Relaxed structures: amorphous SiO2/HfO2 with an oxide layer of 50% Ga and 50% Ra

Each slab has the added oxide between SiO2 below and HfO2 above. Learned potentials melted, quenched and relaxed it. DFT then relaxed only its middle, for up to 12 steps.

A slab (Ga4Hf24O106Ra4Si24), relaxed in r2SCAN:
162
Lattice="10.5 0 0 0 10.5 0 0 0 29" pbc="T T F"
O 7.79 6.24 5.246
O 10.41 6.859 5.236
O 4.939 6.402 5.298
O 6.233 4.165 5.471
O 9.533 4.225 5.576
O 2.525 7.428 5.621
O 0.733 9.463 5.607
O 2.498 0.951 5.786
Si 6.339 5.727 5.801
Si 9.263 5.832 5.828
O 10.414 1.648 5.892
O 7.831 2.153 5.868
O 5.089 1.95 6.03
Si 0.988 7.881 5.956
Si 1.001 0.464 6.234
Si 6.422 2.822 6.338
Si 9.294 2.764 6.302
Si 3.802 6.824 6.413
Si 3.625 1.691 6.697
O 2.949 3.075 7.184
O 3.467 5.588 7.446
O 6.349 5.993 7.408
O 4.55 7.909 7.378
O 9.305 6.053 7.453
O 0.857 7.606 7.559
O 0.977 0.293 7.84
O 1.061 4.887 7.795
O 3.947 0.714 7.931
O 9.174 3.035 7.925
O 6.599 3.22 7.925
O 7.126 8.416 7.883
Si 2.572 4.368 8.058
Si 5.906 7.375 8.113
Si 0.24 6.236 8.188
O 9.079 9.995 8.571
O 6.504 0.295 8.676
Si 7.905 3.385 8.902
Si 7.565 9.588 8.902
Si 0.042 10.441 9.109
Si 4.966 0.652 9.198
O 2.913 3.998 9.576
O 8.373 4.624 9.789
O 0.149 6.154 9.769
O 5.822 7.237 9.755
O 0.605 9.162 9.928
O 4.804 2.068 9.99
O 7.678 2.255 10.066
O 0.003 1.181 10.203
O 4.466 9.995 10.261
Si 4.202 3.528 10.499
Si 9.294 5.705 10.519
O 8.426 7.022 10.501
O 7.374 9.196 10.454
O 5.262 4.664 10.683
Si 6.997 7.667 10.819
Si 0.825 9.128 11.527
Si 7.551 1.96 11.609
Si 10.384 1.211 11.843
O 2.26 9.841 11.772
Si 3.878 9.796 11.764
O 6.794 0.553 12.049
O 3.517 3.335 11.994
O 9.785 5.304 12.004
O 0.712 7.639 12.065
O 9.013 2.006 12.301
O 10.258 10.13 12.261
O 6.726 7.331 12.373
O 4.21 0.807 12.535
O 6.452 2.814 12.569
O 1.02 1.941 12.678
O 4.346 8.65 12.732
Ra 4.337 5.821 12.845
Si 5.699 1.359 12.949
Si 0.167 6.364 12.93
Ga 2.737 2.144 13.07
O 1.412 5.689 13.637
Ga 7.758 7.363 13.883
O 9.544 6.906 14
O 5.868 1.222 14.544
O 3.322 2.089 14.757
O 7.763 8.966 14.839
O 6.984 6.141 15.01
Ra 8.277 3.327 15.077
Ga 7.023 0.055 15.395
Ra 3.664 8.576 15.491
O 8.681 0.784 15.632
O 0.754 8.925 15.618
O 3.717 5.889 15.988
Ra 0.895 6.18 16.121
Hf 9.524 9.454 16.078
Hf 4.22 1.667 16.442
Ga 7.599 6.353 16.71
O 5.835 0.186 16.79
O 3.022 0.139 17.037
O 8.955 5.093 16.984
O 8.83 7.782 17.106
O 5.584 3.165 17.167
O 3.019 3.03 17.301
Hf 4.224 4.941 17.535
O 6.181 5.678 17.75
O 5.85 8.325 17.842
O 2.361 8.124 17.949
O 9.425 2.764 17.99
O 9.563 10.074 18.082
O 2.27 5.074 18.381
Hf 2.416 10.006 18.787
Hf 5.924 10.119 18.76
O 4.62 1.216 18.865
Hf 9.29 4.737 18.917
O 0.134 6.446 19.032
O 1.216 1.223 19.095
Hf 9.512 1.306 19.143
Hf 5.999 2.709 19.128
Hf 2.267 3.055 19.135
Hf 9.37 8.102 19.108
O 7.354 1.127 19.154
O 4.196 6.375 19.267
O 8.087 6.441 19.322
Hf 6.106 7.044 19.275
Hf 2.187 6.834 19.38
O 4.207 3.705 19.686
O 7.607 3.857 19.731
O 7.501 8.956 19.73
O 4.133 9.33 19.716
O 0.511 3.839 19.77
O 0.739 8.967 19.757
O 2.387 2.5 21.331
O 5.885 2.499 21.331
O 9.385 2.499 21.332
O 2.384 7.749 21.332
O 5.886 7.75 21.334
O 9.385 7.75 21.334
O 2.389 5.025 21.524
O 5.885 5.024 21.527
O 9.386 5.023 21.531
O 2.387 10.275 21.527
O 5.888 10.274 21.527
O 9.385 10.273 21.532
Hf 0.637 3.911 21.815
Hf 4.136 3.91 21.816
Hf 7.635 3.911 21.816
Hf 0.636 9.16 21.819
Hf 4.136 9.162 21.816
Hf 7.636 9.16 21.821
Hf 2.387 1.247 22.914
Hf 5.887 1.245 22.914
Hf 9.386 1.246 22.916
Hf 2.388 6.495 22.914
Hf 5.886 6.495 22.917
Hf 9.387 6.495 22.917
O 0.637 0.098 23.341
O 4.138 0.098 23.341
O 7.635 0.098 23.345
O 0.637 2.537 23.285
O 4.136 2.538 23.287
O 7.632 2.537 23.287
O 0.639 5.345 23.34
O 4.137 5.348 23.343
O 7.635 5.349 23.341
O 0.636 7.785 23.289
O 4.132 7.789 23.286
O 7.636 7.788 23.292

A slab (Ga4Hf24O106Ra4Si24), relaxed in r2SCAN:
162
Lattice="10.5 0 0 0 10.5 0 0 0 29" pbc="T T F"
O 7.074 5.351 5.1
O 8.519 3.264 5.171
O 4.987 6.878 5.26
O 9.658 9.838 5.291
O 0.181 1.954 5.439
O 5.812 2.971 5.538
O 0.359 4.674 5.452
O 2.232 6.563 5.53
O 10.15 7.222 5.463
O 7.643 7.976 5.54
O 3.707 4.437 5.574
Si 7.146 3.866 5.768
Si 6.57 6.749 5.75
Si 9.993 3.36 5.862
Si 3.713 6.039 5.923
Si 0.732 6.16 6.031
Si 9.18 8.419 5.967
Si 0.029 0.477 6.091
O 3.584 1.677 6.183
Si 4.358 3.107 6.272
O 1.559 10.446 6.299
Si 2.772 0.63 7.141
O 6.54 6.491 7.339
O 7.267 3.893 7.393
O 9.779 0.637 7.535
O 9.819 3.483 7.474
O 3.912 6.239 7.526
O 9.44 8.628 7.586
O 0.684 6.24 7.661
O 3.672 9.899 7.743
O 4.418 3.445 7.842
Si 8.556 4.02 8.348
O 2.139 1.494 8.37
Si 5.299 6.483 8.35
Si 9.726 9.904 8.612
O 8.817 5.601 8.671
O 5.145 7.986 9.008
Si 10.343 6.125 9.062
Si 4.046 9.186 9.163
Si 4.705 3.869 9.328
O 5.516 5.283 9.429
O 8.39 10.117 9.524
O 0.528 10.2 9.542
Si 1.296 1.148 9.735
O 8.382 3.214 9.739
O 0.296 2.392 9.913
O 5.515 2.598 9.935
O 3.235 4.123 9.894
O 10.095 7.469 9.929
O 2.742 8.521 9.884
O 0.717 5.086 10.017
O 4.603 10.468 10.005
Si 5.245 1.229 10.761
Si 9.496 2.704 10.804
Si 2.105 4.774 10.833
Si 8.132 0.082 11.047
O 2.089 1.088 11.154
O 6.641 0.642 11.353
O 2.615 6.225 11.353
Si 2.495 7.856 11.365
O 9.087 1.294 11.491
Ga 9.914 7.807 11.698
O 4.352 1.813 11.994
O 2.11 3.618 12.003
O 9.679 3.743 12.003
O 8.511 9.297 11.982
O 1.128 8.264 12.129
O 3.808 8.413 12.151
Si 2.716 2.1 12.3
O 5.99 7.005 12.912
O 8.876 6.974 12.971
Si 4.814 8.113 13.36
Si 9.765 3.779 13.638
Hf 7.597 8.395 13.663
O 5.808 9.389 13.695
Ga 6.935 5.52 13.796
O 2.677 1.83 13.863
O 8.231 4.237 14.124
O 10.193 2.28 14.218
O 0.357 4.778 14.217
Ra 5.396 1.702 14.568
O 5.47 4.693 14.583
O 3.915 7.883 14.68
O 8.589 9.418 15.005
O 7.116 6.891 15.223
Hf 9.741 0.626 15.27
O 7.936 1.567 15.356
O 0.809 9.74 15.363
Ra 9.967 6.703 15.671
Hf 2.477 8.773 15.805
Ra 1.815 3.398 15.917
Ga 5.704 5.768 16.047
O 2.06 7.165 16.827
Hf 8.107 2.933 16.863
O 3.307 9.966 17.043
O 9.795 1.41 17.145
O 9.693 4.28 17.083
O 6.839 4.595 17.109
Ra 7.115 9.43 17.344
O 6.433 1.691 17.463
O 4.716 6.204 17.47
O 2.726 1.791 18.262
O 9.576 6.763 18.274
O 2.579 4.716 18.369
Hf 2.77 6.72 18.703
O 9.467 9.67 18.724
O 6.754 7.385 18.831
O 8.364 2.925 18.9
Hf 6.135 5.302 18.89
Hf 9.723 4.781 19.03
O 1.574 8.51 19.037
Hf 2.824 10.299 18.975
Hf 9.715 1.234 19.229
O 4.009 8.598 19.24
Hf 6.145 1.875 19.398
O 0.506 3.16 19.443
O 5.133 3.578 19.387
Hf 2.508 3.173 19.548
Hf 10.226 8.051 19.535
O 1.031 0.52 19.928
O 4.561 0.653 19.87
O 7.815 0.683 19.941
O 7.943 5.324 19.925
O 0.889 6.018 19.898
Ga 5.452 7.865 19.93
O 4.493 6.131 19.96
O 2.692 1.98 21.546
O 6.197 1.977 21.546
O 9.695 1.98 21.549
O 2.692 7.231 21.548
O 6.197 7.228 21.543
O 9.698 7.228 21.543
O 2.696 4.702 21.743
O 6.196 4.7 21.736
O 9.696 4.7 21.745
O 6.197 9.949 21.739
O 2.695 9.953 21.745
O 9.695 9.951 21.74
Hf 0.944 0.567 22.032
Hf 4.446 0.565 22.029
Hf 7.946 0.567 22.03
Hf 0.946 5.817 22.032
Hf 4.446 5.816 22.027
Hf 7.946 5.815 22.026
Hf 2.696 3.229 23.132
Hf 6.195 3.229 23.129
Hf 9.695 3.229 23.136
Hf 2.694 8.479 23.133
Hf 6.196 8.477 23.129
Hf 9.695 8.478 23.129
O 0.945 1.934 23.507
O 4.445 1.932 23.501
O 7.946 1.934 23.506
O 0.943 7.184 23.506
O 4.447 7.182 23.502
O 7.947 7.184 23.499
O 0.946 4.377 23.559
O 4.447 4.375 23.554
O 7.942 4.377 23.556
O 0.942 9.627 23.557
O 4.446 9.624 23.556
O 7.944 9.626 23.556

A slab (Ga4Hf24O106Ra4Si24), relaxed in r2SCAN:
162
Lattice="10.5 0 0 0 10.5 0 0 0 29" pbc="T T F"
O 1.726 0.815 5.139
O 8.563 4.352 5.193
O 4.494 1.259 5.338
O 8.873 7.211 5.272
O 9.904 9.843 5.261
O 7.326 1.817 5.463
O 9.898 2.016 5.497
O 2.766 3.223 5.521
O 5.592 3.574 5.745
Si 0.227 0.651 5.801
Si 2.967 1.622 5.832
Si 8.208 5.837 5.849
O 6.58 5.995 5.802
Si 8.563 2.838 5.879
Si 5.797 2.002 6.006
O 1.761 5.754 6.025
Si 9.53 8.482 6.088
Si 2.728 4.519 6.474
Si 5.654 4.928 6.61
O 0.451 7.987 6.642
O 4.114 5.325 6.736
Si 1.43 6.865 7.176
O 8.553 8.902 7.301
O 0.432 0.506 7.417
O 2.876 1.287 7.426
O 8.64 5.703 7.42
O 8.455 3.114 7.492
O 5.712 1.647 7.577
O 2.737 7.598 7.806
O 2.188 3.916 7.889
O 6.353 4.644 8.056
Si 7.969 4.474 8.267
Si 1.719 0.686 8.401
O 0.811 6.047 8.428
O 6.681 10.021 8.719
Si 8.082 9.222 8.799
O 2.606 9.966 8.825
Si 6.015 0.974 8.982
Si 1.719 4.878 9.167
Si 2.656 8.438 9.166
O 1.188 1.43 9.694
O 7.469 7.923 9.665
O 9.415 9.468 9.709
O 4.639 0.915 9.819
O 8.361 4.489 9.811
O 7.043 1.819 9.924
O 3.974 8.229 10.036
O 1.288 8.31 10
O 2.816 5.686 10.06
O 1.078 3.896 10.296
Si 10.496 8.844 10.798
Si 1.424 2.437 10.925
O 6.618 5.991 11.176
Si 6.937 7.6 11.164
Si 7.776 4.854 11.282
Si 4.198 1.1 11.364
Si 7.079 1.947 11.542
O 2.972 2.182 11.459
Si 4.146 8.631 11.595
O 10.413 7.475 11.695
Ga 2.578 6.082 11.794
O 5.744 8.517 11.754
O 0.117 10.079 11.828
O 3.708 10.167 11.943
O 7.216 3.5 11.97
O 8.321 1.078 12.119
O 5.602 1.508 12.143
O 0.313 2.16 12.059
O 8.953 5.394 12.229
O 8.045 7.893 12.311
O 3.24 7.625 12.456
Si 9.929 0.869 12.572
Si 9.289 6.915 12.732
O 2.15 5.029 13.141
O 9.986 0.704 14.128
O 9.649 6.965 14.254
Ga 3.043 5.41 14.672
O 4.741 5.867 14.734
Ra 7.431 10.183 15.052
O 6.711 7.609 15.304
Ra 0.288 3.257 15.599
Ra 1.143 9.65 15.62
Ra 6.358 3.698 15.686
Ga 8.397 6.936 15.728
Ga 5.066 7.251 15.963
O 2.449 1.508 16.131
O 2.377 4.975 16.21
O 8.463 5.187 16.248
O 3.829 8.611 16.248
O 8.243 1.81 16.268
O 9.027 8.561 16.322
O 4.653 6.566 17.718
O 4.413 3.361 17.778
Hf 3.042 1.736 17.955
O 7.287 10.244 17.994
O 9.925 10.423 17.956
O 9.696 3.347 18.052
O 1.837 3.363 18.09
O 7.138 3.435 18.137
O 9.816 6.788 18.12
O 2.057 6.856 18.089
O 7.32 6.893 18.079
O 2.269 10.185 18.095
Hf 8.555 1.573 18.21
Hf 3.175 5.026 18.211
Hf 3.287 8.419 18.236
Hf 8.712 8.595 18.342
Hf 8.6 5.114 18.395
O 4.814 1.258 19.083
O 4.894 8.629 19.382
Hf 5.763 3.229 19.497
Hf 5.969 6.738 19.519
Hf 0.56 3.298 19.649
Hf 0.688 6.817 19.618
Hf 6.107 10.291 19.613
Hf 0.751 10.367 19.576
O 4.753 5.026 19.682
O 10.016 1.552 19.83
O 10.119 8.636 19.805
O 2.075 1.581 19.949
O 10.026 5.064 19.902
O 7.246 1.566 19.993
O 2.074 5.085 19.993
O 7.293 5.14 20.034
O 2.125 8.531 20.052
O 7.359 8.571 20.054
O 0.918 3.319 21.685
O 6.168 3.32 21.691
O 0.916 6.821 21.687
O 6.165 6.822 21.692
O 0.915 10.319 21.686
O 6.164 10.32 21.692
O 3.447 3.32 21.885
O 8.695 3.321 21.889
O 3.444 6.82 21.886
O 8.693 6.823 21.89
O 3.443 10.321 21.886
O 8.692 10.321 21.889
Hf 2.332 1.571 22.169
Hf 7.582 1.572 22.177
Hf 2.334 5.069 22.17
Hf 7.583 5.071 22.175
Hf 2.331 8.57 22.17
Hf 7.58 8.572 22.179
Hf 4.918 3.319 23.276
Hf 10.17 3.32 23.273
Hf 4.916 6.819 23.276
Hf 10.169 6.821 23.273
Hf 4.915 10.32 23.276
Hf 10.169 10.32 23.273
O 0.964 1.571 23.641
O 6.213 1.57 23.649
O 0.965 5.068 23.641
O 6.213 5.07 23.646
O 0.964 8.571 23.644
O 3.771 1.571 23.699
O 9.023 1.571 23.702
O 3.772 5.07 23.7
O 9.025 5.073 23.701
O 3.771 8.57 23.698
O 6.212 8.57 23.651
O 9.024 8.572 23.702

A slab (Ga4Hf24O106Ra4Si24), relaxed in r2SCAN:
162
Lattice="10.5 0 0 0 10.5 0 0 0 29" pbc="T T F"
O 9.453 1.031 5.192
O 2.692 1.472 5.204
O 0.976 9.902 5.184
O 3.265 4.152 5.426
O 4.354 6.725 5.45
O 9.105 8.671 5.39
O 3.424 9.337 5.377
O 8.498 3.562 5.573
Si 9.963 10.041 5.703
O 0.69 3.065 5.822
Si 2.359 10.477 5.799
O 5.934 4.643 5.862
O 8.193 6.123 5.917
Si 9.647 2.476 5.987
Si 2.338 2.895 5.954
Si 4.397 5.188 6.065
Si 4.208 8.184 6.197
Si 7.524 4.675 6.302
Si 8.807 7.499 6.524
O 5.645 8.907 6.475
O 9.979 10.101 7.325
O 2.252 0.192 7.431
O 10.143 7.243 7.387
O 9.347 2.107 7.55
O 2.799 2.696 7.511
O 3.351 7.867 7.55
O 3.961 5.355 7.633
O 7.769 8.031 7.63
O 7.481 0.161 7.677
Si 6.704 9.219 7.66
O 7.533 4.379 7.888
Si 9.003 0.622 8.107
Si 2.952 1.328 8.375
Si 3.072 6.487 8.385
O 1.5 6.109 8.519
O 4.458 0.77 8.639
Si 0.349 7.163 8.836
O 5.772 9.093 8.994
Si 7.177 4.696 9.443
O 1.186 8.431 9.4
O 9.284 0.662 9.678
O 7.101 6.303 9.662
O 2.222 1.531 9.813
O 3.803 6.66 9.769
Si 4.875 10.188 9.796
O 5.721 4.188 10.011
O 9.965 6.624 10.098
O 8.378 4.011 10.284
O 3.428 9.565 10.273
O 8.051 8.784 10.367
O 0.43 3.176 10.659
Si 7.138 7.525 10.721
Si 1.983 8.996 10.718
O 3.264 3.651 10.888
Si 1.944 2.628 10.97
Ga 9.53 9.936 10.956
O 5.669 0.253 11.06
Si 4.724 4.256 11.29
Si 4.124 7.087 11.253
O 5.597 7.787 11.293
Si 9.517 3.587 11.353
O 0.84 9.823 11.454
Si 9.644 6.445 11.675
O 2.656 7.765 11.753
O 4.321 5.687 12.02
O 8.065 6.857 11.987
O 9.918 4.953 12.175
O 8.873 2.59 12.438
Ga 6.766 10.315 12.43
O 1.944 2.28 12.545
O 5.548 3.659 12.552
O 8.703 10.038 12.573
O 10.406 7.468 12.688
O 6.77 1.25 13.511
O 6.622 8.83 13.547
Ga 1.551 7.258 13.627
Si 8.068 2.13 13.791
Hf 8.483 8.297 13.781
Hf 2.475 3.546 13.984
O 2.07 5.521 14.068
Si 5.649 3.854 14.174
O 2.629 8.49 14.424
O 7.261 3.441 14.519
O 4.294 3.14 14.708
O 9.125 1.662 14.868
O 8.271 6.673 14.88
O 5.77 5.245 15.009
O 0.432 7.275 15.367
O 1.335 3.447 15.457
Ra 5.122 7.912 15.58
O 8.778 9.132 15.607
Ga 9.416 0.35 16.036
Hf 7.594 5.056 16.065
O 0.684 10.386 16.113
Hf 1.168 5.348 16.215
Hf 1.724 8.732 16.185
O 9.639 5.378 16.661
Hf 9.218 7.458 16.775
O 2.608 6.741 16.909
O 7.191 6.738 17.154
O 3.055 9.319 17.554
O 8.856 0.775 17.703
O 5.958 9.197 17.731
O 7.263 4.104 17.751
O 1.7 4.397 17.854
O 0.535 7.928 17.905
Ra 1.206 0.899 18.551
O 8.684 8.016 18.652
Hf 2.809 7.649 18.829
Hf 6.667 7.877 18.923
O 4.692 7.165 19.054
Ra 4.826 0.435 19.249
O 9.841 2.962 19.403
Ra 4.639 4.54 19.358
Hf 8.292 4.347 19.484
Hf 8.458 0.768 19.595
Hf 0.885 4.322 19.602
O 9.837 5.724 19.64
Hf 10.317 8.023 19.86
O 7.232 2.495 20.047
O 7.056 5.921 20.043
O 1.965 6.143 20.017
O 1.861 9.068 19.986
O 7.096 9.76 20.039
O 9.909 9.942 19.957
O 2.126 2.798 20.102
O 3.385 0.832 21.709
O 8.636 0.832 21.71
O 3.385 4.326 21.707
O 8.634 4.328 21.711
O 3.383 7.831 21.704
O 8.633 7.83 21.709
O 0.857 0.835 21.905
O 6.107 0.827 21.898
O 0.855 4.33 21.902
O 6.107 4.324 21.903
O 0.856 7.831 21.904
O 6.106 7.826 21.901
Hf 1.975 2.583 22.193
Hf 7.225 2.576 22.191
Hf 1.97 6.08 22.188
Hf 7.221 6.076 22.192
Hf 1.971 9.582 22.191
Hf 7.222 9.577 22.191
Hf 4.639 0.826 23.292
Hf 9.888 0.831 23.296
Hf 4.636 4.324 23.292
Hf 9.887 4.329 23.295
Hf 4.634 7.825 23.289
Hf 9.884 7.829 23.294
O 0.536 2.582 23.721
O 3.344 2.58 23.668
O 5.786 2.573 23.717
O 8.593 2.58 23.668
O 0.532 6.079 23.717
O 3.34 6.081 23.66
O 5.781 6.074 23.716
O 8.589 6.083 23.667
O 0.533 9.581 23.716
O 3.341 9.577 23.664
O 5.783 9.576 23.713
O 8.591 9.58 23.666

A slab (Ga4Hf24O106Ra4Si24), relaxed in r2SCAN:
162
Lattice="10.5 0 0 0 10.5 0 0 0 29" pbc="T T F"
O 9.097 1.572 5.062
O 8.231 4.339 5.15
O 7.171 6.848 5.152
O 8.261 9.441 5.207
O 0.413 10.182 5.451
Si 9.341 0.075 5.713
O 5.529 4.785 5.822
Si 7.1 5.345 5.832
Si 7.196 8.347 5.84
O 3.192 10.084 5.803
Si 8.939 3.014 5.853
O 5.653 8.899 5.857
O 5.599 0.946 6.036
O 2.897 3.779 6.275
O 10.487 3.394 6.364
Si 4.717 10.113 6.423
Si 1.708 10.411 6.434
O 1.726 1.472 6.873
O 7.702 2.66 6.877
Si 1.526 3.075 6.939
Si 4.393 4.19 6.88
Si 6.295 1.896 7.174
O 9.164 0.213 7.33
O 7.541 5.536 7.392
O 7.702 8.119 7.369
O 5.116 2.912 7.576
O 1.435 9.415 7.691
O 4.487 10.1 8.032
O 4.138 5.215 8.113
O 1.209 6.452 8.198
Si 7.386 6.855 8.335
O 6.744 0.899 8.366
O 1.603 3.578 8.472
Si 1.702 8.015 8.608
Si 8.28 0.438 8.651
O 5.848 6.997 8.834
Si 0.904 4.985 8.996
O 3.298 8.072 8.987
O 9.834 4.5 9.111
O 9.098 1.778 9.168
Si 4.956 5.747 9.414
Si 4.089 9.453 9.445
O 8.441 6.899 9.561
O 8.057 9.776 9.724
Si 9.348 3.157 9.946
O 6.092 4.736 9.954
O 0.984 8.205 10.048
O 2.96 10.322 10.286
O 5.404 9.372 10.358
O 1.51 5.169 10.459
O 3.968 5.956 10.69
O 0.2 0.334 10.81
O 8.002 3.332 10.8
Si 6.928 9.603 10.921
O 0.069 2.961 11.003
Si 8.439 7.081 11.187
Si 6.974 4.45 11.29
Si 1.715 10.451 11.29
Si 2.667 5.468 11.527
Si 0.932 7.798 11.618
O 7.411 8.226 11.611
O 7.89 5.706 11.804
O 9.91 7.351 11.843
Si 0.146 1.627 11.883
O 7.017 0.307 11.952
O 1.738 1.269 12.321
O 1.958 6.725 12.318
O 1.535 9.166 12.313
O 6.073 4.115 12.56
O 2.907 4.263 12.566
O 9.606 1.673 13.081
Ga 8.122 0.548 13.374
O 5.352 7.147 13.47
O 4.146 2.056 13.65
Ga 5.849 5.47 13.737
Si 3.432 3.459 13.912
O 9.165 9.693 14.018
O 7.064 1.321 14.672
O 4.335 4.593 14.695
O 4.665 9.878 14.746
Ra 2.137 0.073 14.792
Ga 5.27 1.121 14.811
Ga 5.43 8.223 14.947
O 2.162 3.186 14.954
O 6.779 5.317 15.358
Ra 1.611 6.411 15.548
O 9.538 6.942 15.494
O 7.149 8.258 15.696
Hf 9.087 8.95 15.789
O 4.283 7.24 16.134
Ra 8.675 2.679 16.281
O 4.392 1.765 16.395
Hf 4.966 5.387 16.593
Hf 7.978 6.407 16.642
O 0.849 8.777 16.628
O 9.587 0.208 16.797
Hf 2.332 3.007 16.969
O 3.128 4.852 17.293
O 0.662 3.931 17.545
O 5.937 3.809 17.594
O 1.68 1.129 17.706
O 6.27 6.374 17.756
O 8.63 8.019 17.773
O 7.187 1.123 17.928
O 8.507 4.931 18.042
Hf 0.44 10.03 18.08
Hf 5.408 1.906 18.179
O 3.532 2.82 18.696
O 4.371 0.45 19.16
Ra 4.722 8.256 19.237
Hf 10.229 4.508 19.326
Hf 6.673 4.815 19.267
O 9.312 2.668 19.461
O 4.718 5.406 19.538
O 9.489 9.915 19.524
Hf 8.179 0.981 19.663
Hf 2.628 1.164 19.676
Hf 2.987 4.585 19.654
O 1.5 5.793 19.736
Hf 8.533 7.961 19.766
O 9.586 6.351 19.942
O 1.63 9.969 19.88
O 6.494 2.822 20.009
O 1.554 2.984 20.164
O 6.924 6.647 20.164
O 6.955 9.792 20.158
O 2.831 1.126 21.757
O 8.083 1.134 21.764
O 2.833 4.63 21.758
O 8.083 4.624 21.764
O 2.832 8.128 21.762
O 8.082 8.128 21.763
O 0.304 1.128 21.952
O 5.555 1.13 21.953
O 0.305 4.63 21.955
O 5.555 4.628 21.956
O 0.304 8.129 21.956
O 5.556 8.128 21.957
Hf 1.419 2.879 22.239
Hf 6.672 2.879 22.249
Hf 1.42 6.38 22.244
Hf 6.669 6.377 22.246
Hf 1.42 9.879 22.243
Hf 6.67 9.88 22.244
Hf 4.083 1.127 23.342
Hf 9.335 1.128 23.347
Hf 4.083 4.626 23.345
Hf 9.335 4.627 23.348
Hf 4.084 8.127 23.346
Hf 9.334 8.128 23.346
O 2.789 2.879 23.712
O 8.04 2.881 23.726
O 2.789 6.379 23.719
O 8.04 6.38 23.719
O 2.789 9.882 23.717
O 8.04 9.882 23.717
O 5.23 2.876 23.771
O 10.483 2.877 23.768
O 5.231 6.377 23.771
O 10.482 6.378 23.77
O 5.23 9.878 23.768
O 10.482 9.879 23.77

A slab (Ga4Hf24O106Ra4Si24), relaxed in r2SCAN:
162
Lattice="10.5 0 0 0 10.5 0 0 0 30" pbc="T T F"
O 8.393 4.509 5.463
O 8.244 7.063 5.453
O 7.973 9.884 5.538
O 0.347 5.81 5.674
O 7.394 2.097 5.805
O 5.726 4.216 5.938
O 3.001 4.612 5.967
Si 9.213 5.822 5.989
O 9.852 1.128 6.141
Si 7.237 3.66 6.242
Si 8.248 0.815 6.314
Si 8.273 8.459 6.295
O 0.649 3.451 6.385
Si 1.443 4.853 6.478
O 4.195 2.248 6.574
Si 4.308 3.884 6.661
O 9.821 8.393 6.731
Si 0.405 1.994 7.021
O 1.873 1.411 7.272
O 1.326 9.439 7.541
O 9.158 5.789 7.616
Si 3.43 1.327 7.662
O 7.431 8.527 7.71
O 3.8 10.243 7.766
O 7.784 0.582 7.868
O 7.485 3.846 7.855
O 1.698 5.361 8.008
Si 0.031 8.687 8.134
O 4.382 4.26 8.265
O 3.086 7.684 8.329
O 10.147 2.132 8.417
Si 2.68 9.255 8.389
Si 8.338 4.94 8.713
Si 7.905 9.722 8.748
Si 1.965 6.646 8.947
O 0.535 7.417 9.004
O 3.798 1.893 9.134
O 9.495 9.501 9.078
O 7.306 5.951 9.446
Si 4.192 3.385 9.664
O 9.16 4.018 9.823
Si 9.71 2.462 9.943
O 2.417 9.75 9.915
O 6.819 9.832 9.862
O 2.44 6.419 10.451
O 2.973 3.976 10.616
O 8.655 1.395 10.677
O 5.482 3.434 10.671
O 0.478 2.318 10.929
Si 7.303 6.546 10.953
O 8.795 7.162 11.095
Si 6.138 9.379 11.229
O 6.243 7.759 11.271
O 4.659 9.935 11.311
Si 3.056 10.154 11.354
Si 3.041 5.362 11.502
O 2.743 1.221 11.707
O 7.039 5.266 11.909
O 9.56 9.602 11.886
Si 8.545 0.388 11.973
Si 5.712 4.336 12.049
O 4.562 5.493 11.962
Si 1.427 2.031 12.223
Si 9.345 8.041 12.346
O 7.05 10.255 12.278
O 2.506 9.17 12.468
O 0.174 7.223 12.846
O 2.29 5.888 12.876
O 1.465 3.465 12.976
Ga 1.943 7.73 13.276
O 0.868 0.997 13.356
O 8.819 1.191 13.362
O 5.661 3.507 13.412
O 8.257 7.988 13.499
Hf 0.414 5.096 13.564
O 8.881 4.983 13.832
Si 10.129 1.08 14.381
Ga 8.106 6.615 14.775
Ga 8.637 3.564 15.034
O 1.957 7.918 15.05
O 10.122 2.469 15.226
Ga 5.61 2.919 15.163
O 9.982 10.247 15.279
O 0.648 5.225 15.376
O 6.545 7.158 15.406
Ra 7.224 9.831 15.358
O 4.269 1.677 15.525
O 7.336 2.396 15.585
O 9.476 7.363 15.874
Hf 0.643 8.736 16.184
O 8.326 4.814 16.387
Ra 2.753 4.043 16.491
O 5.498 4.04 16.66
O 1.835 10.239 16.769
Hf 3.635 0.498 16.977
Hf 9.789 5.942 17.383
O 5.339 10.114 17.459
Ra 5.703 7.204 17.746
Hf 7.201 3.633 17.758
O 0.558 7.64 17.876
O 0.921 5.037 18.032
O 3.138 1.787 18.341
O 7.847 9.4 18.311
O 7.356 1.822 18.522
O 3.142 8.082 18.665
Ra 10.492 1.799 18.779
O 9.02 4.168 18.755
O 3.434 5.34 18.759
O 8.556 6.832 18.795
Hf 6.532 0.132 19.132
Hf 1.773 6.526 19.132
O 6.604 4.826 19.221
Hf 8.724 8.63 20.031
Hf 4.769 4.917 20.105
O 4.723 10.396 20.083
O 9.989 10.181 20.206
Hf 8.622 5.392 20.329
Hf 3.277 1.623 20.386
O 4.974 2.907 20.41
O 0.018 6.229 20.422
Hf 3.44 8.828 20.441
O 5.388 6.74 20.564
O 2.171 10.332 20.625
O 1.656 2.688 20.716
O 7.196 9.646 20.823
O 2.378 7.126 20.97
O 7.919 7.106 21.487
O 9.983 8.382 21.849
O 9.392 4.256 21.883
O 4.339 4.773 22.085
O 4.356 1.394 22.245
O 6.97 1.392 22.194
O 9.677 1.496 22.223
O 6.867 4.839 22.204
O 4.407 8.243 22.209
Hf 0.264 10.303 22.16
O 1.585 4.866 22.428
Hf 0.915 6.862 22.411
Hf 5.847 3.12 22.581
Hf 5.953 6.653 22.611
Hf 0.514 3.064 22.688
O 1.657 1.207 22.753
Hf 5.753 10.333 22.924
O 1.679 8.811 22.958
Hf 8.528 8.075 23.282
O 6.552 8.602 23.413
Hf 8.439 4.767 23.606
O 9.831 6.499 23.619
Hf 3.133 4.869 23.73
O 9.267 9.975 23.721
Hf 8.307 1.454 23.759
Hf 3.232 1.59 23.892
Hf 3.373 8.216 23.868
O 4.48 3.19 24.121
O 7.2 3.206 24.089
O 7.402 6.441 24.108
O 4.558 6.481 24.13
O 9.676 3.123 24.241
O 2.103 6.625 24.172
O 2.002 3.199 24.293
O 3.934 10.171 24.316
O 6.691 0.51 24.499
